Relaxed surfaces of NaFe4B4 (P42/n)

Miller indices refer to the conventional cell with roughly a = 7.0 Å, c = 3.9 Å. A slab's termination, or an adsorbate's site, needn't be the most stable one. Unless it was free, the lattice is the bulk crystal's, which may come from another functional.

A (110) slab (48 B, 48 Fe and 12 Na atoms), relaxed in r2SCAN:
108
Lattice="7.7684 0 0 0 9.7889 0 0 0 29.5033" pbc="T T F"
Na 2.758 4.84 7.203
Na 5.01 9.734 7.203
B 1.479 2.423 8.294
B 5.283 2.428 8.279
B 2.485 7.322 8.279
B 6.29 7.317 8.294
Fe 3.383 2.416 8.733
Fe 7.261 2.443 8.665
Fe 0.507 7.338 8.665
Fe 4.386 7.31 8.733
B 3.362 0.667 9.805
B 7.245 0.664 9.766
Fe 1.439 3.701 9.829
Fe 5.321 3.699 9.823
B 7.241 4.23 9.827
B 0.523 5.558 9.766
B 4.406 5.561 9.805
Fe 2.447 8.593 9.823
Fe 6.329 8.595 9.829
B 0.528 9.124 9.827
Fe 1.434 1.175 9.854
Fe 5.326 1.181 9.874
B 3.359 4.222 9.883
Fe 2.443 6.075 9.874
Fe 6.334 6.069 9.854
B 4.409 9.116 9.883
Fe 3.386 2.481 11.128
Fe 7.273 2.483 11.111
Fe 0.496 7.378 11.111
Fe 4.382 7.376 11.128
B 1.422 2.37 11.621
B 5.308 2.371 11.627
B 2.461 7.266 11.627
B 6.346 7.264 11.621
Na 0.934 4.893 12.3
Na 4.836 4.891 12.308
Na 2.932 9.785 12.308
Na 6.834 9.787 12.3
B 2.454 2.502 12.986
B 6.341 2.506 12.984
B 1.428 7.401 12.984
B 5.314 7.396 12.986
Fe 0.5 2.416 13.506
Fe 4.385 2.415 13.507
Fe 3.383 7.309 13.507
Fe 7.268 7.31 13.506
B 0.517 0.679 14.684
B 4.401 0.679 14.683
Fe 2.442 3.693 14.72
Fe 6.326 3.693 14.722
B 3.367 5.573 14.683
B 7.251 5.573 14.684
Fe 1.442 8.587 14.722
Fe 5.327 8.588 14.72
Fe 2.442 1.204 14.783
Fe 6.326 1.204 14.78
B 0.517 4.218 14.82
B 4.401 4.218 14.82
Fe 1.442 6.098 14.78
Fe 5.326 6.098 14.783
B 3.367 9.113 14.82
B 7.252 9.113 14.82
Fe 0.5 2.481 15.997
Fe 4.385 2.482 15.996
Fe 3.383 7.376 15.996
Fe 7.269 7.375 15.997
B 2.454 2.395 16.516
B 6.341 2.391 16.519
B 1.427 7.285 16.519
B 5.315 7.289 16.516
Na 0.942 0.004 17.203
Na 4.844 0.006 17.194
Na 2.924 4.9 17.194
Na 6.827 4.898 17.203
B 1.422 2.527 17.882
B 5.308 2.525 17.876
B 2.461 7.42 17.876
B 6.347 7.422 17.882
Fe 3.386 2.415 18.374
Fe 7.273 2.413 18.392
Fe 0.496 7.308 18.392
Fe 4.382 7.309 18.374
B 3.36 0.675 19.616
Fe 1.434 3.721 19.649
Fe 5.326 3.716 19.63
B 4.408 5.569 19.616
Fe 2.442 8.61 19.63
Fe 6.334 8.616 19.649
B 7.241 0.667 19.677
Fe 1.439 1.195 19.676
Fe 5.322 1.198 19.679
B 3.362 4.229 19.695
B 7.246 4.233 19.738
B 0.528 5.561 19.677
Fe 2.447 6.092 19.679
Fe 6.329 6.089 19.676
B 0.523 9.127 19.738
B 4.406 9.124 19.695
Fe 3.382 2.481 20.767
Fe 7.261 2.453 20.839
Fe 0.508 7.348 20.839
Fe 4.386 7.375 20.767
B 1.481 2.473 21.21
B 5.28 2.469 21.225
B 2.488 7.363 21.225
B 6.287 7.367 21.21
Na 2.845 0.056 22.298
Na 4.923 4.95 22.298

A (110) slab (48 B, 48 Fe and 12 Na atoms), relaxed in r2SCAN with the first 44 atoms held:
108
Lattice="7.7684 0 0 0 9.7889 0 0 0 28.8261" pbc="T T F"
B 1.423 2.381 11.627
B 5.307 2.381 11.627
B 2.461 7.276 11.627
B 6.345 7.276 11.627
Na 2.913 0 12.304
Na 6.797 0 12.304
Na 0.971 4.894 12.304
Na 4.855 4.894 12.304
B 2.461 2.513 12.982
B 6.345 2.513 12.982
B 1.423 7.407 12.982
B 5.307 7.407 12.982
Fe 0.502 2.419 13.508
Fe 4.387 2.419 13.508
Fe 3.382 7.314 13.508
Fe 7.266 7.314 13.508
B 0.519 0.677 14.686
B 4.403 0.677 14.686
Fe 2.444 3.691 14.724
Fe 6.329 3.691 14.724
B 3.365 5.572 14.686
B 7.249 5.572 14.686
Fe 1.44 8.586 14.724
Fe 5.324 8.586 14.724
Fe 2.444 1.203 14.78
Fe 6.329 1.203 14.78
B 0.519 4.217 14.817
B 4.403 4.217 14.817
Fe 1.44 6.098 14.78
Fe 5.324 6.098 14.78
B 3.365 9.112 14.817
B 7.249 9.112 14.817
Fe 0.502 2.475 15.996
Fe 4.387 2.475 15.996
Fe 3.382 7.37 15.996
Fe 7.266 7.37 15.996
B 2.461 2.381 16.522
B 6.345 2.381 16.522
B 1.423 7.276 16.522
B 5.307 7.276 16.522
Na 0.971 0 17.199
Na 4.855 0 17.199
Na 2.913 4.894 17.199
Na 6.797 4.894 17.199
Na 2.015 4.881 7.236
Na 5.899 4.881 7.236
Na 1.869 9.776 7.236
Na 5.754 9.776 7.236
B 1.438 2.436 8.244
B 5.323 2.436 8.244
B 2.446 7.331 8.244
B 6.33 7.331 8.244
Fe 3.384 2.448 8.68
Fe 7.268 2.448 8.68
Fe 0.5 7.343 8.68
Fe 4.385 7.343 8.68
B 3.355 0.675 9.782
B 7.24 0.675 9.782
Fe 1.438 3.696 9.835
Fe 5.322 3.696 9.835
B 0.529 5.569 9.782
B 4.413 5.569 9.782
Fe 2.446 8.59 9.835
Fe 6.33 8.59 9.835
Fe 1.434 1.195 9.86
Fe 5.318 1.195 9.86
B 3.359 4.236 9.861
B 7.243 4.236 9.861
Fe 2.451 6.089 9.86
Fe 6.335 6.089 9.86
B 0.525 9.13 9.861
B 4.409 9.13 9.861
Fe 3.387 2.487 11.113
Fe 7.272 2.487 11.113
Fe 0.497 7.381 11.113
Fe 4.381 7.381 11.113
B 1.43 2.526 17.886
B 5.314 2.526 17.886
B 2.454 7.42 17.886
B 6.338 7.42 17.886
Fe 3.395 2.404 18.384
Fe 7.279 2.404 18.384
Fe 0.49 7.298 18.384
Fe 4.374 7.298 18.384
Fe 1.445 3.713 19.631
Fe 5.329 3.713 19.631
Fe 2.439 8.607 19.631
Fe 6.323 8.607 19.631
B 3.344 0.646 19.686
B 7.228 0.646 19.686
Fe 1.428 1.182 19.67
Fe 5.312 1.182 19.67
B 3.364 4.22 19.717
B 7.249 4.22 19.717
B 0.54 5.54 19.686
B 4.424 5.54 19.686
Fe 2.456 6.076 19.67
Fe 6.341 6.076 19.67
B 0.52 9.115 19.717
B 4.404 9.115 19.717
Fe 3.374 2.452 20.82
Fe 7.258 2.452 20.82
Fe 0.51 7.347 20.82
Fe 4.394 7.347 20.82
B 1.437 2.476 21.137
B 5.321 2.476 21.137
B 2.447 7.37 21.137
B 6.331 7.37 21.137

A (100) slab (32 B, 32 Fe and 8 Na atoms), relaxed in r2SCAN with the first 34 atoms held:
72
Lattice="7.7684 0 0 -3.8842 6.9218 0 0 0 28.6635" pbc="T T F"
Fe 1.44 2.63 11.731
Fe 5.324 2.63 11.731
Fe 3.382 0.871 11.77
Fe 7.266 0.871 11.77
B 1.423 0.432 12.076
B 5.307 0.432 12.076
B -0.519 2.936 12.169
B 3.365 2.936 12.169
B 0.519 3.986 13.034
B 4.403 3.986 13.034
B -1.423 6.489 13.127
B 2.461 6.489 13.127
Fe -3.382 6.051 13.432
Fe 0.502 6.051 13.432
Fe -1.44 4.292 13.472
Fe 2.444 4.292 13.472
Na 0.971 1.73 14.332
Na 4.855 1.73 14.332
Fe 0.502 4.331 15.231
Fe 4.387 4.331 15.231
Fe -1.44 6.091 15.192
Fe 2.444 6.091 15.192
B -1.423 3.893 15.537
B 2.461 3.893 15.537
B -3.365 6.396 15.63
B 0.519 6.396 15.63
B 3.365 0.525 16.495
B 7.249 0.525 16.495
B 1.423 3.029 16.588
B 5.307 3.029 16.588
Fe 1.44 0.831 16.933
Fe 5.324 0.831 16.933
Fe -0.502 2.59 16.893
Fe 3.382 2.59 16.893
Na 4.47 1.749 7.294
Fe -1.419 5.961 8.336
Fe 2.472 5.973 8.339
Fe 0.468 4.391 8.519
Fe 4.361 4.423 8.596
B -1.451 3.898 8.659
B 2.461 3.897 8.662
B 0.524 6.39 8.793
B -3.358 6.389 8.855
B 3.347 0.521 9.566
B 7.233 0.541 9.565
B 1.417 2.926 9.585
B 5.307 2.926 9.613
Fe -0.504 2.574 9.948
Fe 1.442 0.845 9.975
Fe 5.325 0.828 9.99
Fe 3.374 2.572 9.96
Na -1.22 5.186 10.925
Na 2.622 5.187 10.93
Na -1.22 5.197 17.739
Na 2.621 5.196 17.734
Fe 3.38 0.887 18.715
Fe 7.258 0.889 18.703
Fe 1.44 2.633 18.673
Fe 5.326 2.616 18.688
B 1.422 0.535 19.05
B 5.3 0.535 19.078
B -0.537 2.94 19.098
B 3.348 2.92 19.098
B 4.41 3.994 19.808
B 0.523 3.992 19.871
B -1.451 6.485 20.005
B 2.461 6.485 20.001
Fe 0.467 5.992 20.145
Fe 4.361 5.96 20.068
Fe -1.42 4.422 20.327
Fe 2.472 4.409 20.325
Na 0.585 1.711 21.369

A (210) slab (64 B, 64 Fe and 16 Na atoms), relaxed in r2SCAN with the first 54 atoms held:
144
Lattice="7.7684 0 0 -3.8842 15.4776 0 0 0 27.4233" pbc="T T F"
B -0.519 6.854 11.542
B 3.365 6.854 11.542
Fe 0.502 3.503 11.805
Fe 4.387 3.503 11.805
Fe 1.44 7.324 11.797
Fe 5.324 7.324 11.797
B -1.423 13.778 12.053
B 2.461 13.778 12.053
Na 0.971 0.774 12.164
Na 4.855 0.774 12.164
B 2.461 3.247 12.274
B 6.345 3.247 12.274
Fe 1.44 9.702 12.531
Fe 5.324 9.702 12.531
Fe -3.382 13.523 12.523
Fe 0.502 13.523 12.523
B -0.519 10.171 12.786
B 3.365 10.171 12.786
B 0.519 11.498 13.089
B 4.403 11.498 13.089
Fe -1.44 11.967 13.345
Fe 2.444 11.967 13.345
Fe -0.502 8.146 13.353
Fe 3.382 8.146 13.353
B 1.423 2.944 13.601
B 5.307 2.944 13.601
Na -0.971 5.417 13.712
Na 2.913 5.417 13.712
B 1.423 7.891 13.822
B 5.307 7.891 13.822
Fe -0.502 2.688 14.07
Fe 3.382 2.688 14.07
Fe -1.44 14.345 14.078
Fe 2.444 14.345 14.078
B -3.365 14.814 14.334
B 0.519 14.814 14.334
B 3.365 0.663 14.637
B 7.249 0.663 14.637
Fe 1.44 1.133 14.893
Fe 5.324 1.133 14.893
Fe 0.502 12.789 14.901
Fe 4.387 12.789 14.901
B -1.423 7.587 15.149
B 2.461 7.587 15.149
Na 0.971 10.06 15.259
Na 4.855 10.06 15.259
B -1.423 12.534 15.37
B 2.461 12.534 15.37
Fe 1.44 3.511 15.626
Fe 5.324 3.511 15.626
Fe 0.502 7.332 15.618
Fe 4.387 7.332 15.618
B -0.519 3.98 15.882
B 3.365 3.98 15.882
Na 1.894 2.369 7.321
Na 5.779 2.369 7.321
B -2.445 15.202 7.568
B 1.439 15.202 7.568
Fe -0.5 15.081 7.944
Fe 3.384 15.081 7.944
Fe -1.412 11.19 7.979
Fe 2.473 11.19 7.979
B 0.529 11.777 8.286
B 4.414 11.777 8.286
B -0.528 13.065 8.397
B 3.356 13.065 8.397
Fe -2.441 13.517 8.648
Fe 1.444 13.517 8.648
Na 2.047 6.937 8.757
Na 5.931 6.937 8.757
Fe 0.474 9.876 8.891
Fe 4.358 9.876 8.891
B 2.453 4.336 9.082
B 6.338 4.336 9.082
B -1.435 9.508 9.223
B 2.449 9.508 9.223
Fe 1.443 0.42 9.446
Fe 5.327 0.42 9.446
Fe 0.509 4.236 9.5
Fe 4.393 4.236 9.5
B 3.362 0.931 9.614
B 7.247 0.931 9.614
B 0.535 2.205 9.995
B 4.419 2.205 9.995
Fe 2.456 2.672 10.222
Fe 6.34 2.672 10.222
Fe -0.488 14.34 10.272
Fe 3.396 14.34 10.272
B 1.425 9.022 10.493
B 5.309 9.022 10.493
Na -1.268 11.639 10.664
Na 2.616 11.639 10.664
B -2.45 14.1 10.715
B 1.434 14.1 10.715
Fe 2.45 5.063 10.982
Fe 6.335 5.063 10.982
Fe -0.5 8.852 10.965
Fe 3.384 8.852 10.965
B 0.53 5.571 11.172
B 4.415 5.571 11.172
B 0.534 5.26 16.256
B 4.418 5.26 16.256
Fe -1.433 5.769 16.427
Fe 2.451 5.769 16.427
Fe 3.385 1.982 16.459
Fe 7.269 1.982 16.459
B -2.447 12.208 16.712
B 1.437 12.208 16.712
Na -1.253 14.67 16.754
Na 2.631 14.67 16.754
B 1.426 1.821 16.931
B 5.31 1.821 16.931
Fe -0.485 11.959 17.144
Fe 3.399 11.959 17.144
Fe -1.434 8.165 17.206
Fe 2.45 8.165 17.206
B 0.528 8.625 17.434
B 4.412 8.625 17.434
B -0.53 9.89 17.832
B 3.354 9.89 17.832
Fe 0.505 6.606 17.925
Fe 4.389 6.606 17.925
Fe -2.45 10.4 17.985
Fe 1.435 10.4 17.985
B 2.445 1.317 18.195
B 6.329 1.317 18.195
B -1.438 6.519 18.293
B 2.447 6.519 18.293
Fe 0.472 0.953 18.528
Fe 4.356 0.953 18.528
Na 2.156 3.903 18.688
Na 6.041 3.903 18.688
Fe -2.434 12.8 18.754
Fe 1.45 12.8 18.754
B -0.521 13.243 19.015
B 3.363 13.243 19.015
B -3.35 14.529 19.145
B 0.534 14.529 19.145
Fe -1.409 15.113 19.44
Fe 2.475 15.113 19.44
Fe -0.511 11.225 19.482
Fe 3.373 11.225 19.482
B -2.449 11.129 19.794
B 1.435 11.129 19.794

A (120) slab (64 B, 64 Fe and 16 Na atoms), relaxed in r2SCAN with the first 54 atoms held:
144
Lattice="7.7684 0 0 -3.8842 15.4776 0 0 0 27.5065" pbc="T T F"
B -1.423 13.308 11.708
B 2.461 13.308 11.708
Fe 1.44 1.194 11.829
Fe 5.324 1.194 11.829
Fe 0.502 12.779 11.786
Fe 4.387 12.779 11.786
B -0.519 6.468 12.053
B 3.365 6.468 12.053
Na -0.971 3.869 12.205
Na 2.913 3.869 12.205
B 3.365 1.271 12.358
B 7.249 1.271 12.358
Fe 1.44 6.545 12.582
Fe 5.324 6.545 12.582
Fe 0.502 10.437 12.625
Fe 4.387 10.437 12.625
B -1.423 9.908 12.703
B 2.461 9.908 12.703
Fe -0.502 8.136 13.333
Fe 3.382 8.136 13.333
B 1.423 8.665 13.256
B 5.307 8.665 13.256
Fe -1.44 12.028 13.377
Fe 2.444 12.028 13.377
B 0.519 1.824 13.601
B 4.403 1.824 13.601
Na -2.913 14.704 13.753
Na 0.971 14.704 13.753
B 0.519 12.105 13.905
B 4.403 12.105 13.905
Fe 2.444 1.902 14.13
Fe 6.329 1.902 14.13
Fe -0.502 5.794 14.173
Fe 3.382 5.794 14.173
B 1.423 5.265 14.251
B 5.307 5.265 14.251
B 2.461 4.022 14.804
B 6.345 4.022 14.804
Fe 0.502 3.493 14.881
Fe 4.387 3.493 14.881
Fe 1.44 7.385 14.925
Fe 5.324 7.385 14.925
B -0.519 12.659 15.149
B 3.365 12.659 15.149
Na -0.971 10.06 15.301
Na 2.913 10.06 15.301
B -0.519 7.462 15.453
B 3.365 7.462 15.453
Fe 0.502 1.15 15.721
Fe 4.387 1.15 15.721
Fe -2.444 12.736 15.677
Fe 1.44 12.736 15.677
B 2.461 0.622 15.798
B 6.345 0.622 15.798
Na 0.14 2.231 7.375
Na 4.023 2.232 7.375
B 0.512 4.873 7.615
B 4.396 4.873 7.615
Fe 2.457 5.019 7.969
Fe 6.341 5.019 7.969
B 1.44 8.35 8.148
B 5.324 8.35 8.148
Fe -0.465 8.852 8.18
Fe 3.419 8.852 8.18
B -1.406 7.056 8.454
B 2.478 7.056 8.454
Fe 0.515 6.582 8.657
Fe 4.399 6.582 8.657
Fe -2.472 10.334 8.755
Fe 1.412 10.335 8.755
Na -0.567 13.142 8.844
Na 3.302 13.14 8.843
B 3.376 0.277 9.136
B 7.26 0.277 9.136
B -0.53 10.474 9.368
B 3.355 10.474 9.368
Fe 1.437 0.404 9.544
Fe 5.321 0.403 9.544
Fe 0.502 4.228 9.512
Fe 4.387 4.228 9.512
B 2.466 3.713 9.602
B 6.35 3.713 9.602
B 1.409 2.473 10.08
B 5.294 2.473 10.08
Fe 3.375 1.955 10.242
Fe 7.259 1.955 10.242
Fe -1.448 5.842 10.288
Fe 2.436 5.842 10.288
B 0.528 11.131 10.5
B 4.412 11.131 10.5
Na 1.184 8.484 10.711
Na 5.069 8.484 10.711
B 0.515 5.895 10.81
B 4.399 5.895 10.81
Fe -1.444 11.223 11.023
Fe 2.44 11.223 11.022
B -2.467 14.524 11.134
B 1.417 14.524 11.134
Fe -0.511 15.058 11.056
Fe 3.374 15.058 11.056
Fe -0.509 14.352 16.441
Fe 3.375 14.351 16.441
B -2.467 14.888 16.376
B 1.418 14.888 16.376
Fe 2.44 2.706 16.485
Fe 6.324 2.706 16.485
B 0.509 8.051 16.698
B 4.393 8.051 16.698
Na 1.168 5.447 16.792
Na 5.052 5.447 16.792
B 0.528 2.798 17.009
B 4.412 2.798 17.009
Fe -1.454 8.096 17.211
Fe 2.43 8.096 17.211
Fe -0.516 11.98 17.282
Fe 3.368 11.98 17.282
B -2.483 11.472 17.475
B 1.402 11.472 17.475
B -1.424 10.221 17.898
B 2.46 10.221 17.898
Fe 0.496 9.719 17.979
Fe 4.38 9.719 17.979
Fe -2.461 13.528 17.971
Fe 1.423 13.528 17.971
B -0.529 3.459 18.138
B 3.355 3.459 18.138
B -0.516 13.651 18.332
B 3.368 13.651 18.332
Na 3.315 0.793 18.685
Na 7.211 0.792 18.684
Fe 1.412 3.603 18.751
Fe 5.296 3.603 18.751
Fe 0.517 7.345 18.829
Fe 4.401 7.345 18.829
B -1.402 6.876 19.042
B 2.482 6.876 19.042
Fe -0.467 5.079 19.332
Fe 3.417 5.079 19.332
B 1.438 5.588 19.349
B 5.322 5.588 19.349
Fe -1.424 8.926 19.523
Fe 2.46 8.926 19.523
B 0.513 9.057 19.803
B 4.398 9.057 19.803
